Relaxed structures from a DFT study of P on Si's site at the single Shockley stacking fault (4,2) on (0001) in SiC (P63mc)

They can include metastable forms and reference structures, such as a clean host or a free molecule. Learned potentials proposed many of the starting structures, and made any amorphous part.

A guest at one site (C144PSi143, charge +1), relaxed in r2SCAN:
288
Lattice="9.2357 -5.3322 0 0 10.6644 0 -1.5393 -0.8887 30.214" pbc="T T T"
Si 4.618 -2.666 0
Si 7.696 -2.666 0
Si 0 0 0
Si 3.078 0 0
Si 6.157 0 0
Si 1.539 2.666 0
Si 4.618 2.666 0
Si 7.696 2.666 0
Si 0 5.332 0
Si 3.078 5.332 0
Si 6.157 5.332 0
Si 1.539 7.998 0
C 4.618 -2.666 1.895
C 7.696 -2.666 1.895
C 0 0 1.895
C 3.078 0 1.895
C 6.157 0 1.895
C 1.539 2.666 1.895
C 4.618 2.666 1.895
C 7.696 2.666 1.895
C 0 5.332 1.895
C 3.078 5.332 1.895
C 6.157 5.332 1.895
C 1.539 7.998 1.895
Si 6.157 -3.555 2.518
Si 1.539 -0.889 2.518
Si 4.618 -0.889 2.518
Si 7.696 -0.889 2.518
Si 0 1.777 2.518
Si 3.078 1.777 2.518
Si 6.157 1.777 2.518
Si 1.539 4.443 2.518
Si 4.618 4.444 2.518
Si 7.696 4.444 2.517
Si 0 7.11 2.518
Si 3.078 7.11 2.518
C 6.157 -3.555 4.409
C 1.539 -0.889 4.409
C 4.617 -0.889 4.409
C 7.696 -0.889 4.409
C 0 1.777 4.409
C 3.078 1.777 4.409
C 6.157 1.777 4.409
C 1.539 4.443 4.409
C 4.618 4.444 4.409
C 7.696 4.444 4.409
C 0 7.109 4.409
C 3.078 7.11 4.409
Si 7.696 -4.443 5.031
Si 3.078 -1.777 5.031
Si 6.156 -1.777 5.032
Si 1.539 0.889 5.031
Si 4.618 0.889 5.032
Si 7.696 0.888 5.032
Si 0 3.555 5.031
Si 3.079 3.555 5.032
Si 6.157 3.555 5.031
Si 1.539 6.221 5.032
Si 4.617 6.221 5.032
Si 0 8.887 5.031
C 7.696 -4.443 6.925
C 3.078 -1.777 6.925
C 6.156 -1.778 6.925
C 1.539 0.889 6.925
C 4.618 0.889 6.925
C 7.696 0.888 6.925
C 0 3.554 6.925
C 3.079 3.555 6.925
C 6.157 3.555 6.925
C 1.538 6.22 6.925
C 4.617 6.221 6.925
C 0 8.887 6.925
Si 7.696 -2.666 7.55
Si 0 0 7.548
Si 3.079 0 7.55
Si 1.539 2.666 7.55
Si 7.696 2.666 7.55
Si 6.156 5.332 7.55
Si 1.539 7.998 7.55
Si 4.616 -2.666 7.551
Si 6.157 0 7.55
Si 4.619 2.667 7.551
Si 0 5.331 7.551
Si 3.078 5.332 7.55
C 0 0 9.449
C 6.157 0 9.45
C 3.078 5.332 9.45
C 4.615 -2.665 9.453
C 7.695 -2.666 9.451
C 3.079 0 9.451
C 1.54 2.666 9.451
C 4.62 2.667 9.453
C 7.696 2.665 9.451
C 0 5.329 9.453
C 6.156 5.333 9.451
C 1.539 7.997 9.451
Si 7.695 -4.443 10.062
Si 3.075 -1.776 10.07
Si 6.155 -1.777 10.068
Si 1.54 0.889 10.062
Si 4.619 0.889 10.068
Si 7.696 0.887 10.068
Si 0 3.551 10.07
Si 3.08 3.556 10.068
Si 6.16 3.557 10.07
Si 1.539 6.219 10.068
Si 4.616 6.222 10.068
Si 0 8.885 10.062
C 7.694 -4.443 11.961
C 3.071 -1.773 11.974
C 6.154 -1.777 11.963
C 1.541 0.889 11.961
C 4.62 0.891 11.963
C 7.697 0.885 11.963
C 0 3.546 11.974
C 3.081 3.555 11.963
C 6.164 3.559 11.974
C 1.538 6.218 11.963
C 4.615 6.223 11.963
C 0 8.885 11.961
Si 6.152 -3.552 12.583
Si 1.529 -0.883 12.571
Si 4.616 -0.885 12.585
Si 7.694 -0.892 12.585
Si 0 1.765 12.571
Si 3.083 1.78 12.583
Si 6.161 1.777 12.585
Si 1.541 4.44 12.585
Si 4.619 4.447 12.585
Si 7.706 4.449 12.571
Si 0 7.103 12.583
Si 3.074 7.109 12.585
C 6.153 -3.553 14.476
C 1.487 -0.859 14.498
C 4.606 -0.886 14.477
C 7.699 -0.901 14.477
C 0 1.717 14.499
C 3.083 1.78 14.476
C 6.166 1.786 14.477
C 1.536 4.431 14.477
C 4.63 4.446 14.477
C 7.748 4.473 14.499
C 0 7.104 14.476
C 3.07 7.118 14.477
Si 4.611 -2.663 15.108
Si 7.68 -2.67 15.115
P 0 0 15.105
Si 3.084 0.016 15.115
Si 6.157 -0.001 15.108
Si 1.556 2.662 15.115
Si 4.624 2.669 15.108
Si 7.708 2.653 15.115
Si 0 5.324 15.108
Si 3.079 5.332 15.108
Si 6.152 5.348 15.115
Si 1.528 7.985 15.115
C 0 0 16.927
C 4.617 -2.666 16.991
C 7.696 -2.665 16.991
C 3.08 0 16.991
C 6.157 0 16.991
C 1.54 2.667 16.991
C 4.619 2.666 16.991
C 7.696 2.665 16.991
C 0 5.331 16.991
C 3.079 5.332 16.991
C 6.156 5.332 16.991
C 1.54 7.997 16.991
Si 7.682 -4.435 17.621
Si 3.081 -1.779 17.63
Si 6.153 -1.776 17.631
Si 1.554 0.897 17.621
Si 4.622 0.89 17.63
Si 7.696 0.884 17.63
Si 0 3.557 17.63
Si 3.083 3.557 17.63
Si 6.155 3.553 17.63
Si 1.539 6.216 17.63
Si 4.614 6.223 17.63
Si 0 8.87 17.621
C 7.703 -4.447 19.504
C 3.08 -1.778 19.515
C 6.158 -1.778 19.516
C 1.533 0.885 19.504
C 4.617 0.888 19.516
C 7.697 0.889 19.516
C 0 3.555 19.515
C 3.078 3.554 19.516
C 6.156 3.554 19.515
C 1.539 6.221 19.516
C 4.619 6.22 19.516
C 0 8.894 19.504
Si 4.619 -2.667 20.148
Si 7.698 -2.666 20.144
Si 0 0 20.147
Si 3.079 -0.002 20.144
Si 6.157 0 20.148
Si 1.538 2.667 20.144
Si 4.617 2.665 20.148
Si 7.695 2.667 20.144
Si 0 5.333 20.148
Si 3.079 5.332 20.148
Si 6.157 5.33 20.144
Si 1.541 7.999 20.144
C 4.618 -2.666 22.028
C 7.697 -2.668 22.025
C 0 0 22.025
C 3.077 0.001 22.025
C 6.157 0 22.028
C 1.539 2.664 22.025
C 4.618 2.666 22.028
C 7.698 2.667 22.025
C 0 5.331 22.028
C 3.079 5.332 22.028
C 6.159 5.333 22.025
C 1.538 7.999 22.025
Si 6.157 -3.555 22.664
Si 1.539 -0.889 22.664
Si 4.617 -0.888 22.664
Si 7.696 -0.89 22.664
Si 0 1.777 22.664
Si 3.079 1.777 22.664
Si 6.158 1.777 22.664
Si 1.54 4.443 22.664
Si 4.619 4.444 22.664
Si 7.697 4.443 22.664
Si 0 7.109 22.664
Si 3.078 7.11 22.664
C 6.157 -3.555 24.553
C 1.539 -0.889 24.553
C 4.617 -0.888 24.553
C 7.696 -0.89 24.553
C 0 1.777 24.553
C 3.079 1.777 24.553
C 6.158 1.778 24.553
C 1.539 4.443 24.553
C 4.619 4.444 24.553
C 7.697 4.443 24.553
C 0 7.109 24.553
C 3.078 7.11 24.553
Si 4.618 -2.666 25.182
Si 7.696 -2.667 25.182
Si 0 0 25.182
Si 3.078 0 25.182
Si 6.157 0 25.182
Si 1.539 2.666 25.182
Si 4.618 2.666 25.182
Si 7.697 2.666 25.182
Si 0 5.332 25.182
Si 3.079 5.332 25.182
Si 6.157 5.332 25.182
Si 1.539 7.998 25.182
C 4.618 -2.666 27.067
C 7.696 -2.666 27.067
C 0 0 27.067
C 3.078 0 27.067
C 6.157 0 27.067
C 1.539 2.666 27.067
C 4.618 2.666 27.067
C 7.696 2.666 27.067
C 0 5.332 27.067
C 3.079 5.332 27.067
C 6.157 5.332 27.067
C 1.539 7.998 27.067
Si 7.696 -4.444 27.696
Si 3.078 -1.777 27.696
Si 6.157 -1.777 27.696
Si 1.539 0.889 27.696
Si 4.618 0.889 27.696
Si 7.696 0.889 27.696
Si 0 3.555 27.696
Si 3.079 3.555 27.696
Si 6.157 3.555 27.696
Si 1.539 6.221 27.696
Si 4.618 6.221 27.696
Si 0 8.887 27.696
C 7.696 -4.444 29.583
C 3.078 -1.777 29.583
C 6.157 -1.777 29.583
C 1.539 0.889 29.583
C 4.618 0.889 29.583
C 7.696 0.889 29.583
C 0 3.555 29.583
C 3.078 3.555 29.583
C 6.157 3.555 29.583
C 1.539 6.221 29.583
C 4.618 6.221 29.583
C 0 8.887 29.583

A guest at one site (C144PSi143, charge +1), relaxed in r2SCAN:
288
Lattice="9.2357 -5.3322 0 0 10.6644 0 -1.5393 -0.8887 30.214" pbc="T T T"
Si 4.619 -2.667 0.001
Si 7.697 -2.667 0.001
Si 0.001 -0.001 0.001
Si 3.079 -0.001 0.001
Si 6.158 -0.001 0.001
Si 1.54 2.665 0.001
Si 4.619 2.665 0.001
Si 7.697 2.665 0.001
Si 0.001 5.332 0.001
Si 3.079 5.332 0.001
Si 6.158 5.332 0.001
Si 1.54 7.998 0.001
C 4.619 -2.667 1.894
C 7.697 -2.667 1.894
C 0.001 -0.001 1.894
C 3.079 -0.001 1.894
C 6.158 -0.001 1.894
C 1.54 2.665 1.894
C 4.619 2.665 1.894
C 7.697 2.665 1.894
C 0.001 5.332 1.894
C 3.079 5.332 1.894
C 6.158 5.332 1.894
C 1.54 7.998 1.894
Si 6.158 -3.555 2.519
Si 1.54 -0.889 2.519
Si 4.619 -0.889 2.519
Si 7.697 -0.889 2.519
Si 0.001 1.777 2.519
Si 3.079 1.777 2.519
Si 6.158 1.777 2.519
Si 1.54 4.443 2.519
Si 4.619 4.443 2.519
Si 7.697 4.443 2.519
Si 0.001 7.109 2.519
Si 3.079 7.109 2.519
C 6.158 -3.556 4.408
C 1.54 -0.889 4.408
C 4.619 -0.889 4.408
C 7.697 -0.889 4.408
C 0.001 1.777 4.408
C 3.079 1.777 4.408
C 6.158 1.777 4.408
C 1.54 4.443 4.408
C 4.619 4.443 4.408
C 7.697 4.443 4.408
C 0.001 7.109 4.408
C 3.079 7.109 4.408
Si 7.697 -4.444 5.032
Si 3.079 -1.778 5.033
Si 6.158 -1.778 5.032
Si 1.54 0.888 5.032
Si 4.619 0.888 5.033
Si 7.697 0.888 5.032
Si 0.001 3.554 5.033
Si 3.079 3.554 5.033
Si 6.158 3.554 5.032
Si 1.54 6.22 5.032
Si 4.619 6.22 5.032
Si 0.001 8.886 5.033
C 7.697 -4.444 6.924
C 3.079 -1.778 6.924
C 6.158 -1.778 6.924
C 1.54 0.888 6.924
C 4.619 0.888 6.924
C 7.697 0.888 6.924
C 0.001 3.554 6.924
C 3.079 3.554 6.924
C 6.158 3.554 6.924
C 1.54 6.22 6.924
C 4.619 6.22 6.924
C 0.001 8.886 6.924
Si 4.619 -2.667 7.551
Si 7.697 -2.667 7.551
Si 0.001 -0.001 7.551
Si 3.079 -0.001 7.551
Si 6.158 -0.001 7.551
Si 1.54 2.665 7.551
Si 4.619 2.666 7.551
Si 7.697 2.665 7.551
Si 0.001 5.331 7.551
Si 3.079 5.331 7.551
Si 6.158 5.331 7.551
Si 1.54 7.997 7.551
C 4.619 -2.667 9.449
C 0 -0.001 9.449
C 3.08 -0.001 9.449
C 6.158 -0.001 9.449
C 1.54 2.666 9.449
C 7.697 2.665 9.449
C 0.001 5.331 9.449
C 3.079 5.331 9.449
C 6.158 5.331 9.449
C 7.696 -2.667 9.45
C 4.619 2.666 9.45
C 1.54 7.997 9.45
Si 7.697 -4.444 10.067
Si 3.08 -1.779 10.067
Si 6.157 -1.778 10.069
Si 1.54 0.888 10.066
Si 4.619 0.888 10.067
Si 7.697 0.888 10.067
Si 0 3.554 10.067
Si 3.079 3.554 10.067
Si 6.159 3.555 10.069
Si 1.54 6.219 10.069
Si 4.619 6.22 10.067
Si 0 8.886 10.067
C 7.696 -4.444 11.963
C 3.079 -1.779 11.963
C 6.155 -1.777 11.966
C 1.54 0.888 11.962
C 4.619 0.888 11.963
C 7.697 0.888 11.962
C 0 3.554 11.963
C 3.08 3.554 11.963
C 6.16 3.555 11.966
C 1.54 6.217 11.966
C 4.618 6.22 11.962
C 0.001 8.885 11.963
Si 6.156 -3.555 12.583
Si 1.54 -0.891 12.577
Si 4.615 -0.888 12.585
Si 7.695 -0.888 12.583
Si -0.001 1.777 12.577
Si 3.08 1.777 12.577
Si 6.159 1.777 12.583
Si 1.54 4.439 12.585
Si 4.62 4.444 12.583
Si 7.7 4.444 12.585
Si 0 7.107 12.583
Si 3.079 7.107 12.583
C 6.155 -3.553 14.479
C 1.54 -0.892 14.477
C 4.611 -0.885 14.489
C 7.694 -0.889 14.479
C -0.001 1.778 14.477
C 3.081 1.778 14.477
C 6.16 1.779 14.479
C 1.54 4.434 14.489
C 4.621 4.444 14.479
C 7.704 4.447 14.489
C 0.001 7.106 14.479
C 3.078 7.106 14.479
Si 4.614 -2.667 15.1
Si 7.692 -2.664 15.097
Si 0.01 0.005 15.085
Si 3.069 0.005 15.085
Si 6.156 0.003 15.1
Si 1.54 2.654 15.085
Si 4.623 2.668 15.097
Si 7.701 2.665 15.1
Si -0.002 5.328 15.1
Si 3.081 5.328 15.1
Si 6.159 5.335 15.1
Si 1.54 7.992 15.097
C 4.609 -2.658 16.992
C 7.692 -2.664 16.991
C 0.052 0.029 17.011
C 3.027 0.029 17.011
C 6.145 0.003 16.992
C 1.539 2.605 17.011
C 4.623 2.668 16.991
C 7.706 2.675 16.992
C 0.004 5.319 16.992
C 3.076 5.319 16.992
C 6.17 5.335 16.992
C 1.54 7.992 16.991
Si 7.692 -4.427 17.635
Si 3.067 -1.791 17.635
Si 6.151 -1.774 17.628
P 1.54 0.888 17.622
Si 4.623 0.905 17.635
Si 7.697 0.888 17.628
Si -0.017 3.55 17.635
Si 3.096 3.55 17.635
Si 6.164 3.558 17.628
Si 1.54 6.212 17.628
Si 4.618 6.22 17.628
Si 0.013 8.874 17.635
C 7.695 -4.442 19.518
C 3.078 -1.78 19.518
C 6.157 -1.778 19.517
C 1.54 0.888 19.453
C 4.619 0.89 19.517
C 7.697 0.888 19.516
C -0.002 3.554 19.518
C 3.082 3.554 19.518
C 6.158 3.555 19.517
C 1.54 6.219 19.517
C 4.618 6.22 19.516
C 0.002 8.884 19.518
Si 4.621 -2.669 20.149
Si -0.014 -0.009 20.139
Si 3.094 -0.009 20.139
Si 6.161 -0.001 20.149
Si 1.54 2.683 20.139
Si 7.694 2.663 20.149
Si -0.001 5.335 20.149
Si 3.08 5.335 20.149
Si 6.154 5.331 20.149
Si 7.693 -2.664 20.153
Si 4.622 2.668 20.153
Si 1.54 7.994 20.153
C 4.617 -2.667 22.028
C 7.696 -2.666 22.03
C 0.007 0.003 22.016
C 3.072 0.003 22.016
C 6.157 0.001 22.028
C 1.54 2.658 22.016
C 4.619 2.666 22.03
C 7.698 2.666 22.028
C 0 5.331 22.028
C 3.08 5.331 22.028
C 6.158 5.333 22.028
C 1.54 7.997 22.03
Si 6.157 -3.555 22.668
Si 1.54 -0.891 22.664
Si 4.618 -0.889 22.662
Si 7.696 -0.889 22.668
Si -0.001 1.778 22.664
Si 3.08 1.778 22.664
Si 6.159 1.777 22.668
Si 1.54 4.442 22.662
Si 4.619 4.444 22.668
Si 7.698 4.443 22.662
Si 0 7.108 22.668
Si 3.079 7.108 22.668
C 4.616 -0.888 24.55
C 1.54 4.44 24.55
C 7.699 4.444 24.55
C 6.157 -3.555 24.554
C 1.54 -0.889 24.55
C 7.696 -0.889 24.554
C 0.001 1.777 24.55
C 3.079 1.777 24.55
C 6.158 1.777 24.554
C 4.619 4.443 24.554
C 0.001 7.108 24.554
C 3.079 7.108 24.554
Si 4.618 -2.666 25.184
Si 7.697 -2.667 25.184
Si 0.001 0 25.183
Si 3.078 0 25.183
Si 6.157 0 25.184
Si 1.54 2.665 25.183
Si 4.619 2.666 25.184
Si 7.698 2.666 25.184
Si 0.001 5.331 25.184
Si 3.079 5.331 25.184
Si 6.159 5.332 25.184
Si 1.54 7.998 25.184
C 4.618 -2.666 27.066
C 7.697 -2.667 27.067
C 0.001 0 27.066
C 3.079 0 27.066
C 6.157 -0.001 27.066
C 1.54 2.665 27.066
C 4.618 2.665 27.067
C 7.697 2.666 27.066
C 0.001 5.331 27.066
C 3.079 5.331 27.066
C 6.158 5.331 27.066
C 1.54 7.998 27.067
Si 7.697 -4.444 27.697
Si 3.079 -1.778 27.697
Si 6.158 -1.778 27.697
Si 1.54 0.888 27.697
Si 4.618 0.888 27.697
Si 7.697 0.888 27.697
Si 0.001 3.554 27.697
Si 3.079 3.554 27.697
Si 6.158 3.554 27.697
Si 1.54 6.22 27.697
Si 4.618 6.22 27.697
Si 0.001 8.887 27.697
C 7.697 -4.444 29.582
C 3.079 -1.778 29.582
C 6.158 -1.778 29.582
C 1.54 0.888 29.582
C 4.618 0.888 29.582
C 7.697 0.888 29.581
C 0.001 3.554 29.582
C 3.079 3.554 29.582
C 6.158 3.554 29.582
C 1.54 6.22 29.582
C 4.619 6.22 29.581
C 0.001 8.887 29.582

A guest at one site (C144PSi143, charge +1), relaxed in r2SCAN:
288
Lattice="9.2357 -5.3322 0 0 10.6644 0 -1.5393 -0.8887 30.214" pbc="T T T"
Si 4.618 -2.667 -0.001
Si 7.696 -2.666 -0.001
Si 0 0 -0.001
Si 3.078 0 -0.001
Si 6.157 0 -0.001
Si 1.539 2.666 -0.001
Si 4.618 2.666 -0.001
Si 7.696 2.666 -0.001
Si 0 5.332 -0.001
Si 3.078 5.332 -0.001
Si 6.157 5.332 -0.001
Si 1.539 7.998 -0.001
C 4.618 -2.667 1.896
C 7.696 -2.666 1.896
C 0 0 1.896
C 3.078 0 1.896
C 6.157 0 1.896
C 1.539 2.666 1.896
C 4.618 2.666 1.896
C 7.697 2.666 1.896
C 0 5.332 1.896
C 3.078 5.332 1.896
C 6.157 5.332 1.896
C 1.539 7.998 1.896
Si 6.157 -3.555 2.517
Si 1.539 -0.889 2.516
Si 4.618 -0.889 2.516
Si 7.696 -0.889 2.517
Si 0 1.777 2.516
Si 3.078 1.777 2.515
Si 6.157 1.777 2.516
Si 1.539 4.443 2.516
Si 4.618 4.443 2.516
Si 7.697 4.443 2.517
Si 0 7.109 2.517
Si 3.078 7.109 2.517
C 6.157 -3.555 4.412
C 1.539 -0.889 4.41
C 4.618 -0.889 4.41
C 7.696 -0.889 4.41
C 0 1.777 4.41
C 3.078 1.777 4.409
C 6.157 1.777 4.41
C 1.539 4.443 4.41
C 4.618 4.443 4.41
C 7.697 4.444 4.41
C 0 7.109 4.412
C 3.078 7.109 4.41
Si 7.697 -4.444 5.032
Si 3.078 -1.778 5.03
Si 6.157 -1.777 5.032
Si 1.539 0.888 5.029
Si 4.618 0.888 5.029
Si 7.696 0.888 5.032
Si -0.001 3.555 5.03
Si 3.078 3.555 5.029
Si 6.157 3.555 5.03
Si 1.54 6.22 5.032
Si 4.617 6.22 5.032
Si 0 8.887 5.032
C 7.698 -4.444 6.928
C 3.078 -1.779 6.925
C 6.156 -1.776 6.928
C 1.54 0.889 6.925
C 4.617 0.889 6.925
C 7.695 0.889 6.928
C -0.001 3.555 6.925
C 3.078 3.554 6.925
C 6.158 3.555 6.925
C 1.54 6.219 6.928
C 4.617 6.219 6.928
C 0.001 8.888 6.928
Si 3.078 -0.002 7.544
Si 1.538 2.667 7.544
Si 4.619 2.667 7.544
Si 4.617 -2.668 7.55
Si 7.695 -2.665 7.55
Si 0.002 0.001 7.552
Si 6.154 0.001 7.552
Si 7.697 2.667 7.55
Si -0.001 5.332 7.55
Si 3.078 5.329 7.552
Si 6.158 5.332 7.55
Si 1.54 7.997 7.55
C 3.078 -0.003 9.448
C 1.537 2.667 9.448
C 4.62 2.667 9.448
C 4.616 -2.669 9.451
C 7.694 -2.664 9.451
C 0.007 0.004 9.461
C 6.149 0.004 9.461
C 7.698 2.668 9.451
C -0.003 5.333 9.451
C 3.078 5.323 9.461
C 6.16 5.333 9.451
C 1.54 7.995 9.451
Si 7.698 -4.44 10.07
Si 3.078 -1.783 10.068
Si 6.153 -1.778 10.07
Si 1.549 0.894 10.055
Si 4.607 0.894 10.055
Si 7.694 0.892 10.07
Si 3.078 3.543 10.055
Si -0.005 3.558 10.068
Si 6.162 3.558 10.068
Si 1.537 6.217 10.07
Si 4.62 6.217 10.07
Si 0.004 8.887 10.07
C 7.708 -4.441 11.961
C 3.078 -1.783 11.961
C 6.148 -1.769 11.961
C 1.591 0.918 11.982
C 4.566 0.918 11.982
C 7.684 0.892 11.961
C 3.078 3.495 11.982
C -0.005 3.557 11.961
C 6.161 3.557 11.961
C 1.542 6.209 11.961
C 4.614 6.209 11.961
C 0.009 8.896 11.961
Si 6.157 -3.555 12.593
Si 1.55 -0.901 12.6
Si 4.606 -0.901 12.6
Si 7.689 -0.885 12.593
Si -0.005 1.793 12.6
P 3.078 1.777 12.589
Si 6.162 1.793 12.6
Si 1.523 4.44 12.6
Si 4.634 4.44 12.6
Si 7.703 4.447 12.593
Si 0 7.109 12.593
Si 3.078 7.102 12.593
C 3.078 1.777 14.412
C 6.157 -3.555 14.476
C 1.538 -0.89 14.477
C 4.618 -0.89 14.477
C 7.695 -0.888 14.477
C -0.001 1.777 14.477
C 6.158 1.777 14.477
C 1.539 4.444 14.477
C 4.618 4.444 14.477
C 7.697 4.444 14.477
C 0 7.109 14.476
C 3.078 7.108 14.477
Si 4.618 -2.671 15.111
Si 7.692 -2.664 15.111
Si -0.002 -0.002 15.111
Si 3.078 -0.018 15.101
Si 6.159 -0.002 15.111
Si 1.524 2.674 15.101
Si 4.633 2.674 15.101
Si 7.7 2.668 15.111
Si -0.004 5.335 15.111
Si 3.078 5.335 15.111
Si 6.161 5.335 15.111
Si 1.539 7.994 15.111
C 4.618 -2.666 16.99
C 7.697 -2.667 16.99
C 0 0 16.99
C 3.078 0.008 16.978
C 6.157 0 16.99
C 1.546 2.662 16.978
C 4.611 2.662 16.978
C 7.696 2.665 16.99
C 0.001 5.332 16.99
C 3.078 5.332 16.99
C 6.156 5.332 16.99
C 1.539 7.999 16.99
Si 7.696 -4.444 17.629
Si 3.078 -1.777 17.624
Si 6.158 -1.778 17.629
Si 1.538 0.888 17.625
Si 4.619 0.888 17.625
Si 7.697 0.888 17.629
Si 0.001 3.554 17.624
Si 3.078 3.556 17.625
Si 6.156 3.554 17.624
Si 1.539 6.221 17.629
Si 4.618 6.221 17.629
Si -0.001 8.887 17.629
C 7.696 -4.444 19.515
C 3.078 -1.775 19.511
C 6.158 -1.778 19.515
C 1.54 0.889 19.512
C 4.617 0.889 19.512
C 7.697 0.888 19.515
C 0.002 3.553 19.511
C 3.078 3.554 19.512
C 6.155 3.553 19.511
C 1.54 6.221 19.515
C 4.617 6.221 19.515
C -0.001 8.887 19.515
Si 4.618 -2.666 20.144
Si 7.697 -2.667 20.144
Si 0 0 20.145
Si 3.078 0.001 20.145
Si 6.157 0 20.145
Si 1.54 2.665 20.144
Si 4.617 2.665 20.145
Si 7.695 2.665 20.144
Si 0.001 5.331 20.144
Si 3.078 5.332 20.145
Si 6.156 5.331 20.144
Si 1.539 7.999 20.144
C 4.617 -2.666 22.027
C 7.697 -2.666 22.027
C 0 0 22.027
C 3.078 0 22.027
C 6.157 0 22.027
C 1.539 2.666 22.027
C 4.617 2.666 22.027
C 7.696 2.666 22.027
C 0 5.331 22.027
C 3.078 5.331 22.027
C 6.157 5.331 22.027
C 1.54 7.998 22.027
Si 6.157 -3.555 22.662
Si 1.539 -0.889 22.663
Si 4.618 -0.889 22.663
Si 7.696 -0.889 22.663
Si 0 1.777 22.663
Si 3.078 1.777 22.663
Si 6.157 1.777 22.663
Si 1.539 4.443 22.663
Si 4.618 4.443 22.663
Si 7.696 4.443 22.663
Si 0 7.109 22.662
Si 3.078 7.109 22.663
C 6.157 -3.555 24.553
C 1.539 -0.889 24.554
C 4.618 -0.889 24.554
C 7.696 -0.889 24.554
C 0 1.777 24.554
C 3.078 1.777 24.554
C 6.157 1.777 24.554
C 1.539 4.443 24.554
C 4.618 4.443 24.554
C 7.696 4.443 24.554
C 0 7.109 24.553
C 3.078 7.109 24.554
Si 4.618 -2.667 25.181
Si 7.696 -2.666 25.181
Si 0 0 25.181
Si 3.078 0 25.181
Si 6.157 0 25.181
Si 1.539 2.666 25.181
Si 4.618 2.666 25.181
Si 7.696 2.666 25.181
Si 0 5.332 25.181
Si 3.078 5.332 25.181
Si 6.157 5.332 25.181
Si 1.539 7.998 25.181
C 4.618 -2.666 27.068
C 7.696 -2.666 27.068
C 0 0 27.068
C 3.078 0 27.068
C 6.157 0 27.068
C 1.539 2.666 27.068
C 4.618 2.666 27.068
C 7.696 2.666 27.068
C 0 5.332 27.068
C 3.078 5.332 27.068
C 6.157 5.332 27.068
C 1.539 7.998 27.068
Si 7.696 -4.444 27.695
Si 3.078 -1.778 27.695
Si 6.157 -1.778 27.695
Si 1.539 0.888 27.695
Si 4.618 0.888 27.695
Si 7.696 0.888 27.695
Si 0 3.555 27.695
Si 3.078 3.555 27.695
Si 6.157 3.554 27.695
Si 1.539 6.221 27.695
Si 4.618 6.221 27.695
Si 0 8.887 27.695
C 7.696 -4.444 29.584
C 3.079 -1.778 29.584
C 6.157 -1.778 29.584
C 1.539 0.888 29.584
C 4.618 0.888 29.584
C 7.696 0.888 29.584
C 0 3.555 29.584
C 3.079 3.555 29.584
C 6.157 3.555 29.584
C 1.539 6.221 29.584
C 4.618 6.221 29.584
C 0 8.887 29.584
